Relaxed structures: P63/mmc Ru(10-10) on R-3m B6O(10-11)

2 cells of Ru(10-10) on 1 of B6O(10-11), with [1-213] along [1-10-1]; the film is strained by +2.4% and −0.5% in the plane and −0.3% along its normal. The learned potential PET-MAD placed the film on the substrate, for up to three pairs of terminations. DFT then relaxed up to 6 Å on each side of the interface, with the rest of the substrate held and the rest of the film rigid, and the same atoms of each slab alone.

The interface (48 B, 8 O and 20 Ru atoms), relaxed in r2SCAN+rVV10:
76
Lattice="5.1304 0 0 2.3172 4.5773 0 0 0 40.96" pbc="T T F"
O 0.652 0.4 6.767
B 3.692 2.268 7.072
B 5.06 3.11 7.079
B 5.157 1.421 7.486
B 3.598 3.957 7.485
B 3.585 1.151 8.382
B 2.647 2.678 8.383
B 6.117 2.707 8.371
B 5.177 4.234 8.371
B 5.107 1.477 9.256
B 3.625 3.888 9.257
B 3.6 2.213 9.812
B 5.121 3.147 9.776
O 0.68 0.417 10.024
O 5.762 3.542 11.065
B 1.319 0.811 11.301
B 2.858 1.757 11.259
B 2.819 0.076 11.833
B 1.341 2.481 11.833
B 3.791 1.285 12.7
B 5.478 1.258 12.72
B 2.858 2.801 12.7
B 3.597 4.319 12.72
B 2.798 0.062 13.587
B 1.319 2.468 13.587
B 2.819 1.733 14.12
B 1.28 0.787 14.161
O 5.824 3.579 14.355
O 3.445 2.117 15.415
B 0.541 0.333 15.609
B 6.45 3.964 15.651
B 4.154 1.057 16.184
B 2.819 3.229 16.184
B 5.672 1.377 17.051
B 6.41 2.895 17.07
B 3.791 4.438 17.051
B 5.478 4.412 17.07
B 4.132 1.044 17.937
B 2.797 3.215 17.937
B 0.502 0.309 18.47
B 6.41 3.94 18.511
O 3.507 2.155 18.705
O 1.128 0.694 19.764
B 4.132 2.54 19.993
B 5.669 3.485 19.956
B 5.626 1.805 20.527
B 4.151 4.205 20.527
B 4.083 1.472 21.415
B 3.157 2.979 21.414
B 6.603 3.018 21.407
B 5.674 4.529 21.407
B 5.627 1.782 22.27
B 4.131 4.216 22.269
B 4.109 2.527 22.877
B 5.652 3.475 22.878
O 1.159 0.712 22.955
Ru 3.732 0.712 24.392
Ru 2.325 2.999 24.392
Ru 1.167 0.713 25.111
Ru 4.893 3.002 25.124
Ru 3.018 1.849 26.657
Ru 6.764 4.152 26.66
Ru 5.589 1.864 27.395
Ru 4.192 4.137 27.395
Ru 3.732 0.712 28.97
Ru 2.326 3.001 28.97
Ru 1.166 0.713 29.724
Ru 4.89 3.001 29.724
Ru 3.03 1.854 31.311
Ru 6.753 4.143 31.311
Ru 5.598 1.855 32.075
Ru 4.192 4.144 32.075
Ru 3.735 0.71 33.594
Ru 2.329 2.999 33.594
Ru 1.166 0.708 34.237
Ru 4.89 2.997 34.237

The slab of R-3m B6O(10-11) alone (48 B and 8 O atoms), relaxed in r2SCAN+rVV10:
56
Lattice="5.1304 0 0 2.3172 4.5773 0 0 0 30.24" pbc="T T F"
O 0.652 0.4 6.998
B 3.692 2.268 7.303
B 5.06 3.11 7.31
B 5.157 1.421 7.716
B 3.598 3.957 7.715
B 3.585 1.151 8.613
B 2.647 2.678 8.613
B 6.117 2.707 8.601
B 5.177 4.234 8.602
B 5.107 1.477 9.487
B 3.625 3.888 9.487
B 3.6 2.213 10.043
B 5.121 3.147 10.007
O 0.68 0.417 10.254
O 5.762 3.542 11.296
B 1.319 0.811 11.531
B 2.858 1.757 11.49
B 2.819 0.076 12.064
B 1.341 2.481 12.064
B 3.791 1.285 12.931
B 2.858 2.801 12.931
B 5.478 1.258 12.95
B 3.597 4.319 12.95
B 2.798 0.062 13.818
B 1.319 2.468 13.818
B 1.28 0.787 14.392
B 2.819 1.733 14.35
O 5.824 3.579 14.586
O 3.445 2.117 15.646
B 0.541 0.333 15.84
B 6.45 3.964 15.882
B 4.154 1.057 16.414
B 2.819 3.229 16.414
B 5.672 1.377 17.281
B 6.41 2.895 17.301
B 3.791 4.438 17.281
B 5.478 4.412 17.301
B 4.132 1.044 18.168
B 2.797 3.215 18.168
B 0.502 0.309 18.7
B 6.41 3.94 18.742
O 3.507 2.155 18.936
O 1.137 0.699 19.976
B 4.133 2.541 20.231
B 5.675 3.488 20.201
B 5.641 1.792 20.762
B 4.147 4.224 20.762
B 4.104 1.468 21.649
B 3.163 3 21.649
B 6.605 3.002 21.634
B 5.662 4.537 21.634
B 5.664 1.728 22.544
B 4.1 4.273 22.544
B 4.199 2.581 22.931
B 5.571 3.425 22.93
O 1.165 0.717 23.278

The strained slab of P63/mmc Ru(10-10) alone (20 Ru atoms), relaxed in r2SCAN+rVV10:
20
Lattice="5.1304 0 0 2.3172 4.5773 0 0 0 23.04" pbc="T T F"
Ru 3.731 0.712 6.639
Ru 2.326 3 6.639
Ru 1.168 0.713 7.273
Ru 4.892 3.001 7.273
Ru 3.03 1.857 8.822
Ru 6.754 4.146 8.822
Ru 5.594 1.856 9.56
Ru 4.187 4.145 9.56
Ru 3.733 0.712 11.151
Ru 2.327 3.001 11.151
Ru 1.167 0.713 11.89
Ru 4.891 3.002 11.89
Ru 3.03 1.854 13.477
Ru 6.754 4.143 13.477
Ru 5.599 1.855 14.242
Ru 4.192 4.144 14.242
Ru 3.736 0.711 15.76
Ru 2.329 2.999 15.76
Ru 1.167 0.709 16.403
Ru 4.891 2.997 16.403
